Relaxed structures from a DFT study of N on O's site next to a vacancy of Y in Y2O3 (Ia-3)

They can include metastable forms and reference structures, such as a clean host or a free molecule. Learned potentials proposed many of the starting structures, and made any amorphous part.

A periodic cell (NO95Y63, net moment 2 μB), relaxed in DD-r2SCAN (26.7% exact exchange):
159
Lattice="0 -10.5661 -10.5661 10.5661 0 10.5661 -10.5661 -10.5661 0" pbc="T T T"
O -1.608 -11.832 -9.419
O -4.133 -14.244 -9.29
O -6.558 -16.999 -8.938
Y -7.923 -18.504 -7.925
Y -4.942 -15.859 -7.93
Y -2.648 -13.204 -7.94
Y -0.347 -10.564 -7.936
O -6.551 -14.624 -6.867
O 1.264 -9.424 -6.886
O -4.151 -11.756 -6.839
O -6.442 -19.534 -6.552
O -4.133 -17.447 -6.554
O -1.195 -12.165 -6.563
O -8.963 -17.128 -6.43
O -3.669 -14.59 -6.432
O -1.606 -9.316 -6.443
Y -5.193 -13.303 -5.557
Y -0.005 -7.941 -5.621
Y -2.605 -16.222 -5.292
Y -7.924 -15.515 -5.285
Y -2.657 -10.915 -5.272
Y 2.642 -10.23 -5.284
Y -5.278 -18.506 -4.948
Y -0.005 -13.202 -4.944
O -3.676 -19.881 -4.123
O -6.887 -17.129 -4.136
O -1.608 -14.574 -4.139
O 1.602 -11.83 -4.122
O -3.643 -9.315 -4.126
O -1.18 -17.431 -4.032
O -6.408 -14.306 -3.996
O -4.112 -12.202 -4.001
O 1.159 -8.968 -4.016
O -1.147 -6.877 -4.015
O -4.016 -17.025 -3.692
O 1.262 -14.671 -3.68
O -9.297 -14.601 -3.704
O -1.269 -11.718 -3.686
O 4.02 -9.424 -3.682
Y -2.632 -18.484 -2.665
Y -0.34 -15.863 -2.659
Y -5.598 -15.899 -2.632
Y -7.829 -13.287 -2.572
Y -2.625 -13.211 -2.627
Y 2.637 -13.2 -2.63
Y 0.339 -10.562 -2.638
Y 5.63 -10.564 -2.632
Y -4.931 -10.543 -2.631
Y -2.647 -7.925 -2.643
Y 2.641 -7.939 -2.643
Y -0.338 -5.289 -2.639
O -1.286 -19.983 -1.584
O 1.249 -16.979 -1.574
O -4.011 -14.71 -1.6
O -6.531 -11.766 -1.606
O 4.017 -11.71 -1.551
O -1.258 -9.403 -1.609
O 1.278 -6.429 -1.634
O -9.379 -12.167 -1.396
O -1.157 -14.267 -1.271
O 1.146 -12.163 -1.26
O 6.443 -8.96 -1.272
O 4.126 -6.898 -1.276
O -1.149 -3.677 -1.28
O -1.614 -17.127 -1.165
O -6.871 -14.597 -1.159
O 6.892 -11.832 -1.15
O 1.601 -9.299 -1.15
O -4.091 -8.955 -1.242
O -1.589 -6.531 -1.16
O 3.679 -14.559 -1.13
O -3.666 -11.851 -1.135
Y 0.001 -18.466 -0.33
Y -5.249 -13.211 -0.33
Y 5.274 -13.2 -0.319
Y 0.003 -7.919 -0.332
Y 2.646 -16.212 -0.021
Y -2.642 -15.525 0
Y -7.905 -10.898 -0.027
Y 2.623 -10.9 0.027
Y -2.641 -10.213 -0.002
Y 7.92 -10.212 0.003
Y 2.637 -5.644 0.019
Y -2.641 -4.935 -0.001
Y -0.032 -13.213 0.329
Y -5.285 -7.919 0.328
Y 5.277 -7.903 0.335
Y 0.01 -2.633 0.317
O -1.616 -11.851 1.132
O -6.883 -9.299 1.148
O 3.7 -9.294 1.114
O 1.605 -3.992 1.127
O 1.588 -14.599 1.155
O -1.19 -8.956 1.238
O 1.162 -6.846 1.244
O 6.895 -6.563 1.164
O -3.691 -6.534 1.155
O 1.157 -17.464 1.276
O -4.127 -14.267 1.27
O -6.428 -12.162 1.259
O 9.401 -8.959 1.274
O 4.099 -12.17 1.389
O 1.266 -1.144 1.547
O -1.273 -14.71 1.599
O 1.251 -11.769 1.606
O -4.023 -9.404 1.605
O 6.56 -9.42 1.591
O 4.032 -6.412 1.572
O -1.267 -4.097 1.59
Y 0.315 -15.898 2.63
Y 2.555 -13.289 2.571
Y -2.659 -13.21 2.623
Y -5.622 -10.561 2.636
Y -0.35 -10.543 2.627
Y 4.978 -10.447 2.611
Y -2.634 -7.926 2.639
Y 0.351 -5.288 2.641
Y 2.647 -2.633 2.628
Y 2.661 -7.947 2.707
Y 7.91 -7.921 2.667
Y 5.622 -5.297 2.658
O 1.114 -9.235 3.419
O -4.014 -11.717 3.685
O 9.298 -6.459 3.69
O -1.261 -6.44 3.658
O 4.021 -4.105 3.679
O 4.317 -8.873 3.872
O 1.127 -14.305 3.993
O -1.173 -12.201 3.997
O 6.462 -6.862 4.032
O 1.152 -3.648 3.999
O -1.639 -9.315 4.123
O 1.618 -6.508 4.133
O 6.891 -4.007 4.137
O 3.682 -1.264 4.12
O 3.167 -11.991 4.703
Y 0.071 -7.987 4.916
Y 5.288 -2.636 4.943
Y -2.626 -10.913 5.269
Y 7.888 -5.656 5.289
Y 2.641 -4.913 5.282
Y -0.096 -13.306 5.548
N 2.339 -11.983 5.633
Y 5.211 -7.984 5.65
O 3.662 -6.508 6.434
O 8.953 -4.023 6.426
O 4.132 -3.648 6.565
O 6.481 -1.598 6.561
O 0.965 -8.887 6.693
O -1.124 -11.756 6.834
O 6.544 -6.44 6.906
O 4.168 -9.235 7.147
Y 2.62 -7.95 7.858
Y 4.931 -5.289 7.924
Y 7.931 -2.638 7.938
Y 0.29 -10.443 7.969
O 6.552 -4.097 8.972
O 4.12 -6.848 9.318
O 1.578 -9.291 9.457

A periodic cell (NO95Y63, charge +2), relaxed in r2SCAN:
159
Lattice="0 -10.6089 -10.6089 10.6089 0 10.6089 -10.6089 -10.6089 0" pbc="T T T"
O -1.617 -11.888 -9.461
O -4.158 -14.306 -9.328
O -6.58 -17.05 -8.972
Y -7.957 -18.568 -7.955
Y -4.96 -15.913 -7.958
Y -2.663 -13.248 -7.975
Y -0.343 -10.608 -7.966
O -6.579 -14.636 -6.898
O -4.162 -11.782 -6.867
O 1.273 -9.453 -6.919
O -6.467 -19.609 -6.581
O -4.133 -17.519 -6.577
O -1.193 -12.219 -6.592
O -9.005 -17.173 -6.459
O -1.612 -9.345 -6.472
O -3.695 -14.632 -6.449
Y -5.209 -13.328 -5.565
Y -0.004 -7.966 -5.648
Y -2.662 -16.233 -5.288
Y -7.958 -15.556 -5.308
Y -2.66 -10.949 -5.292
Y 2.651 -10.271 -5.311
Y -5.306 -18.57 -4.973
Y -0.008 -13.259 -4.969
O -3.659 -19.936 -4.174
O -6.915 -17.18 -4.161
O -1.615 -14.618 -4.132
O 1.606 -11.884 -4.142
O -3.67 -9.352 -4.141
O -1.196 -17.461 -4.007
O -6.451 -14.332 -4.012
O -4.126 -12.24 -4.001
O 1.164 -9 -4.036
O -1.16 -6.913 -4.029
O -4.036 -17.079 -3.697
O 1.269 -14.744 -3.697
O -9.347 -14.65 -3.726
O -1.271 -11.759 -3.7
O 4.042 -9.451 -3.703
Y 0.343 -10.603 -2.659
Y 5.653 -10.611 -2.663
Y -2.664 -7.961 -2.657
Y 2.655 -7.961 -2.673
Y -2.667 -18.55 -2.642
Y -5.626 -15.94 -2.646
Y -0.336 -15.889 -2.626
Y -7.874 -13.329 -2.564
Y 2.649 -13.257 -2.648
Y -2.639 -13.243 -2.63
Y -4.959 -10.585 -2.633
Y -0.352 -5.316 -2.648
O -1.291 -20.065 -1.614
O 1.256 -17.053 -1.589
O -4.025 -14.758 -1.603
O -6.563 -11.808 -1.596
O 4.036 -11.752 -1.585
O -1.264 -9.445 -1.597
O 1.279 -6.448 -1.63
O -9.433 -12.218 -1.381
O -1.156 -14.301 -1.256
O 6.465 -9.002 -1.292
O 4.144 -6.911 -1.282
O -1.16 -3.698 -1.286
O -1.621 -17.189 -1.157
O -6.902 -14.652 -1.151
O 1.159 -12.203 -1.245
O 6.916 -11.883 -1.166
O 1.617 -9.325 -1.17
O -4.113 -8.989 -1.235
O -1.595 -6.57 -1.156
O 3.69 -14.619 -1.14
O -3.672 -11.889 -1.109
Y 0.003 -18.547 -0.333
Y -5.277 -13.256 -0.323
Y 5.3 -13.257 -0.334
Y 0.008 -7.962 -0.35
Y 2.66 -16.28 -0.03
Y -2.66 -15.584 0.002
Y -7.945 -10.94 -0.014
Y 2.655 -10.923 -0.012
Y 7.961 -10.27 -0.003
Y -2.665 -10.236 -0.01
Y 2.633 -5.649 -0.021
Y -2.654 -4.959 -0.003
Y -0.028 -13.274 0.317
Y -5.302 -7.945 0.347
Y 5.331 -7.94 0.299
Y 0.003 -2.647 0.319
O 1.589 -14.626 1.132
O 3.686 -9.287 1.129
O 1.597 -4.037 1.136
O -1.616 -11.889 1.173
O -6.9 -9.329 1.154
O -3.673 -6.572 1.19
O 6.909 -6.589 1.156
O 1.157 -17.516 1.282
O -4.152 -14.327 1.284
O -6.458 -12.217 1.279
O -1.126 -9.021 1.292
O 9.438 -9.005 1.271
O 1.19 -6.935 1.282
O 4.124 -12.193 1.352
O -1.282 -14.753 1.605
O 6.57 -9.459 1.584
O -4.003 -9.433 1.645
O 4.05 -6.425 1.585
O -1.279 -4.131 1.605
O 1.272 -1.164 1.568
O 1.287 -11.697 1.682
Y 2.601 -13.351 2.534
Y 0.315 -15.948 2.646
Y -0.453 -10.726 2.58
Y 4.985 -10.502 2.621
Y 2.824 -7.819 2.627
Y 0.331 -5.312 2.645
Y 2.653 -2.656 2.641
Y -2.704 -13.298 2.652
Y -5.645 -10.603 2.653
Y 7.951 -7.96 2.665
Y -2.626 -7.939 2.664
Y 5.667 -5.308 2.68
O -4.015 -11.752 3.706
O 9.326 -6.473 3.696
O -1.282 -6.44 3.73
O 4.026 -4.156 3.696
O 4.208 -8.935 3.9
O 1.154 -14.299 4.002
O -1.199 -12.269 4.003
O 6.462 -6.921 4.033
O 1.148 -3.726 4.018
O 1.602 -6.675 4.144
O 3.695 -1.281 4.14
O -1.381 -9.363 4.154
O 6.907 -4.034 4.16
O 3.379 -11.825 4.52
N 2.244 -11.475 4.952
Y 5.297 -2.647 4.97
Y -0.035 -7.863 5.118
Y -2.627 -10.951 5.306
Y 7.907 -5.705 5.315
Y 2.652 -4.957 5.314
Y -0.136 -13.383 5.591
Y 5.219 -8.034 5.672
O 1.985 -11.853 6.123
O 3.668 -6.557 6.455
O 8.965 -4.059 6.452
O 4.136 -3.681 6.58
O 6.508 -1.594 6.571
O 0.996 -8.944 6.667
O -1.167 -11.814 6.858
O 6.555 -6.487 6.928
O 4.162 -9.309 7.147
Y 2.642 -7.999 7.902
Y 0.3 -10.514 7.979
Y 4.949 -5.321 7.956
Y 7.95 -2.657 7.973
O 6.573 -4.128 9.004
O 4.14 -6.889 9.358
O 1.579 -9.336 9.479

A periodic cell (NO95Y63, charge +1, net moment 1 μB), relaxed in r2SCAN:
159
Lattice="0 -10.6089 -10.6089 10.6089 0 10.6089 -10.6089 -10.6089 0" pbc="T T T"
O -1.618 -11.886 -9.46
O -4.158 -14.307 -9.328
O -6.577 -17.067 -8.973
Y -7.956 -18.579 -7.962
Y -4.97 -15.907 -7.952
Y -2.677 -13.245 -7.968
Y -0.348 -10.612 -7.969
O -6.595 -14.691 -6.91
O -4.145 -11.768 -6.878
O 1.272 -9.468 -6.919
O -6.464 -19.617 -6.582
O -4.136 -17.52 -6.575
O -1.191 -12.223 -6.591
O -9.002 -17.207 -6.463
O -1.613 -9.354 -6.475
O -3.722 -14.616 -6.447
Y -0.006 -7.974 -5.651
Y -5.288 -13.283 -5.589
Y -2.683 -16.217 -5.289
Y -7.962 -15.586 -5.311
Y -2.668 -10.955 -5.295
Y 2.651 -10.272 -5.311
Y -5.304 -18.575 -4.97
Y -0.01 -13.256 -4.967
O -3.661 -19.94 -4.172
O -6.914 -17.2 -4.155
O -1.616 -14.613 -4.133
O 1.605 -11.884 -4.144
O -3.66 -9.346 -4.142
O -1.21 -17.446 -4.011
O -6.444 -14.35 -4.027
O -4.14 -12.239 -4.009
O 1.163 -9.006 -4.034
O -1.154 -6.914 -4.03
O -4.04 -17.084 -3.694
O -9.332 -14.713 -3.709
O 1.267 -14.743 -3.698
O -1.275 -11.76 -3.698
O 4.043 -9.46 -3.702
Y 0.342 -10.606 -2.655
Y 5.658 -10.616 -2.661
Y -2.658 -7.955 -2.654
Y 2.655 -7.969 -2.666
Y -0.343 -5.308 -2.657
Y -2.659 -18.557 -2.644
Y -5.637 -15.937 -2.65
Y -0.34 -15.886 -2.623
Y -7.883 -13.285 -2.642
Y 2.65 -13.254 -2.646
Y -2.651 -13.244 -2.637
Y -4.957 -10.578 -2.636
O -1.277 -20.074 -1.623
O 1.258 -17.032 -1.573
O -4.029 -14.761 -1.606
O -6.556 -11.8 -1.601
O 4.037 -11.749 -1.585
O -1.261 -9.446 -1.593
O 1.277 -6.463 -1.623
O -9.43 -12.217 -1.385
O -1.162 -14.299 -1.257
O 1.157 -12.211 -1.253
O 6.465 -8.999 -1.289
O 4.141 -6.915 -1.277
O -1.157 -3.698 -1.284
O -1.62 -17.192 -1.158
O -6.915 -14.639 -1.179
O 6.916 -11.881 -1.166
O 1.615 -9.333 -1.167
O -4.102 -8.988 -1.231
O -1.594 -6.572 -1.15
O 3.693 -14.609 -1.142
O -3.671 -11.89 -1.11
Y 0.009 -18.557 -0.343
Y -5.29 -13.261 -0.337
Y 5.296 -13.248 -0.322
Y 0.01 -7.961 -0.345
Y 2.661 -16.258 -0.007
Y -2.663 -15.585 0.001
Y -7.944 -10.946 -0.028
Y 2.652 -10.935 -0.001
Y 7.96 -10.268 -0.003
Y -2.658 -10.241 -0.003
Y 2.633 -5.634 -0.035
Y -2.654 -4.955 -0.003
Y -0.014 -13.279 0.328
Y 5.322 -7.954 0.312
Y -5.3 -7.942 0.345
Y 0.004 -2.64 0.311
O -6.894 -9.339 1.148
O 3.663 -9.29 1.148
O 1.595 -4.03 1.137
O 1.593 -14.613 1.162
O -1.612 -11.889 1.185
O -3.67 -6.574 1.188
O 6.904 -6.595 1.157
O 1.164 -17.527 1.277
O -4.154 -14.327 1.281
O -6.459 -12.223 1.275
O -1.121 -9.024 1.303
O 9.435 -9.002 1.269
O 1.183 -6.919 1.282
O 4.111 -12.197 1.358
O -1.286 -14.762 1.603
O 1.267 -11.696 1.647
O 6.551 -9.472 1.594
O -4 -9.434 1.647
O 4.047 -6.414 1.579
O -1.281 -4.125 1.604
O 1.273 -1.161 1.565
Y 0.319 -15.955 2.643
Y 2.577 -13.288 2.639
Y -0.436 -10.731 2.602
Y -5.643 -10.607 2.648
Y 2.82 -7.803 2.63
Y 0.325 -5.302 2.643
Y 2.651 -2.653 2.637
Y -2.695 -13.3 2.655
Y 4.939 -10.512 2.673
Y 7.938 -7.969 2.672
Y -2.626 -7.936 2.665
Y 5.67 -5.308 2.681
O -4.017 -11.755 3.702
O 9.327 -6.485 3.695
O -1.292 -6.426 3.729
O 4.024 -4.155 3.694
O 4.238 -8.862 3.894
O 1.13 -14.366 4.014
O -1.2 -12.272 4.008
O 6.48 -6.9 4.042
O 1.148 -3.716 4.018
O 1.594 -6.658 4.145
O 3.694 -1.281 4.137
O -1.384 -9.357 4.163
O 6.905 -4.029 4.16
O 3.412 -11.886 4.449
N 2.15 -11.522 4.855
Y 5.299 -2.644 4.966
Y -0.04 -7.848 5.118
Y -2.622 -10.957 5.309
Y 7.934 -5.682 5.317
Y 2.651 -4.949 5.314
Y -0.04 -13.325 5.595
Y 5.231 -8.01 5.681
O 1.899 -11.937 6.13
O 3.676 -6.535 6.458
O 9 -4.036 6.45
O 4.135 -3.671 6.578
O 6.505 -1.597 6.57
O 0.989 -8.874 6.689
O -1.184 -11.79 6.866
O 6.571 -6.467 6.933
O 4.189 -9.26 7.179
Y 0.342 -10.518 7.932
Y 2.649 -7.973 7.913
Y 4.956 -5.306 7.961
Y 7.969 -2.653 7.962
O 6.577 -4.119 9.006
O 4.149 -6.866 9.367
O 1.594 -9.334 9.472

A periodic cell (NO95Y63, net moment 2 μB), relaxed in r2SCAN:
159
Lattice="0 -10.6089 -10.6089 10.6089 0 10.6089 -10.6089 -10.6089 0" pbc="T T T"
O -1.615 -11.882 -9.459
O -4.152 -14.302 -9.325
O -6.587 -17.065 -8.973
Y -7.955 -18.579 -7.957
Y -4.965 -15.922 -7.962
Y -2.658 -13.257 -7.973
Y -0.347 -10.606 -7.968
O -6.58 -14.678 -6.895
O -4.168 -11.801 -6.866
O 1.271 -9.464 -6.914
O -6.466 -19.613 -6.581
O -4.152 -17.516 -6.582
O -1.198 -12.214 -6.592
O -8.998 -17.2 -6.455
O -3.684 -14.647 -6.454
O -1.613 -9.351 -6.468
Y -5.212 -13.357 -5.579
Y -0.005 -7.973 -5.643
Y -2.614 -16.288 -5.313
Y -7.957 -15.577 -5.305
Y -2.668 -10.959 -5.294
Y 2.653 -10.272 -5.306
Y -5.299 -18.581 -4.969
Y -0.005 -13.255 -4.966
O -6.915 -17.201 -4.157
O -1.613 -14.631 -4.158
O -3.691 -19.96 -4.143
O 1.609 -11.88 -4.141
O -3.658 -9.35 -4.144
O -1.181 -17.501 -4.047
O -6.43 -14.365 -4.011
O -4.131 -12.251 -4.015
O 1.162 -9.004 -4.031
O -1.151 -6.906 -4.03
O -4.029 -17.092 -3.707
O -9.334 -14.671 -3.716
O 1.269 -14.732 -3.695
O -1.276 -11.763 -3.701
O 4.034 -9.464 -3.697
Y -2.641 -18.559 -2.678
Y -0.34 -15.927 -2.669
Y -2.658 -7.958 -2.654
Y 2.651 -7.97 -2.654
Y -5.619 -15.962 -2.644
Y -7.863 -13.34 -2.584
Y -2.636 -13.265 -2.638
Y 2.648 -13.253 -2.641
Y -4.952 -10.585 -2.641
Y 0.34 -10.605 -2.649
Y 5.652 -10.606 -2.643
Y -0.339 -5.312 -2.65
O -1.289 -20.067 -1.595
O 1.257 -17.045 -1.58
O -4.025 -14.771 -1.607
O -6.559 -11.811 -1.612
O 4.032 -11.755 -1.557
O -1.266 -9.443 -1.615
O 1.284 -6.455 -1.64
O -9.42 -12.218 -1.401
O -1.159 -14.325 -1.279
O 1.148 -12.212 -1.268
O 6.47 -8.996 -1.28
O 4.144 -6.926 -1.285
O -1.152 -3.693 -1.286
O -1.619 -17.199 -1.168
O -6.899 -14.654 -1.163
O 6.92 -11.882 -1.153
O 1.607 -9.335 -1.153
O -4.111 -8.991 -1.249
O -1.597 -6.561 -1.162
O 3.694 -14.616 -1.133
O -3.681 -11.901 -1.138
Y 0.004 -18.541 -0.333
Y -5.271 -13.264 -0.331
Y 5.295 -13.253 -0.319
Y 0.003 -7.951 -0.333
Y 2.658 -16.276 -0.022
Y -2.652 -15.589 -0.001
Y -7.937 -10.942 -0.028
Y 2.634 -10.943 0.026
Y -2.652 -10.255 -0.002
Y 7.955 -10.255 0
Y 2.647 -5.666 0.019
Y -2.652 -4.956 -0.001
Y -0.032 -13.265 0.329
Y -5.306 -7.951 0.33
Y 5.3 -7.933 0.332
Y 0.01 -2.644 0.316
O -1.623 -11.901 1.134
O 3.716 -9.328 1.114
O 1.612 -4.007 1.13
O 1.596 -14.655 1.158
O -6.911 -9.334 1.151
O -1.192 -8.991 1.246
O -3.706 -6.561 1.158
O 6.924 -6.591 1.166
O 1.161 -17.534 1.283
O -4.145 -14.325 1.277
O -6.452 -12.212 1.266
O 9.442 -8.996 1.279
O 1.165 -6.874 1.252
O 4.117 -12.219 1.397
O -1.279 -14.771 1.605
O 1.256 -11.812 1.611
O 6.59 -9.459 1.595
O -4.038 -9.444 1.612
O 4.047 -6.435 1.577
O -1.274 -4.115 1.597
O 1.273 -1.146 1.554
Y 0.316 -15.962 2.641
Y -2.668 -13.264 2.634
Y 2.562 -13.341 2.58
Y -5.644 -10.605 2.646
Y -0.352 -10.585 2.638
Y 5.005 -10.488 2.617
Y 2.658 -2.644 2.639
Y -2.645 -7.958 2.65
Y 2.672 -7.981 2.719
Y 7.945 -7.951 2.677
Y 0.352 -5.31 2.651
Y 5.645 -5.318 2.667
O 1.124 -9.276 3.435
O -4.028 -11.763 3.699
O -1.267 -6.465 3.673
O 9.334 -6.483 3.704
O 4.036 -4.124 3.693
O 4.331 -8.915 3.89
O 1.129 -14.363 4.007
O -1.174 -12.251 4.011
O 6.486 -6.891 4.045
O 1.154 -3.663 4.013
O -1.645 -9.351 4.141
O 3.697 -1.271 4.139
O 1.626 -6.537 4.151
O 6.919 -4.021 4.155
O 3.149 -12.033 4.749
Y 0.073 -8.02 4.935
Y 5.31 -2.647 4.963
Y -2.636 -10.958 5.291
Y 7.92 -5.679 5.31
Y 2.652 -4.934 5.303
Y -0.093 -13.358 5.574
N 2.32 -12.045 5.696
Y 5.232 -8.018 5.672
O 3.678 -6.537 6.457
O 8.989 -4.038 6.45
O 4.151 -3.663 6.594
O 6.504 -1.605 6.589
O 0.974 -8.922 6.716
O -1.133 -11.802 6.862
O 6.572 -6.464 6.934
O 4.181 -9.276 7.17
Y 2.632 -7.983 7.888
Y 0.296 -10.487 7.996
Y 4.952 -5.31 7.955
Y 7.963 -2.648 7.971
O 6.58 -4.115 9.008
O 4.14 -6.876 9.354
O 1.588 -9.327 9.494
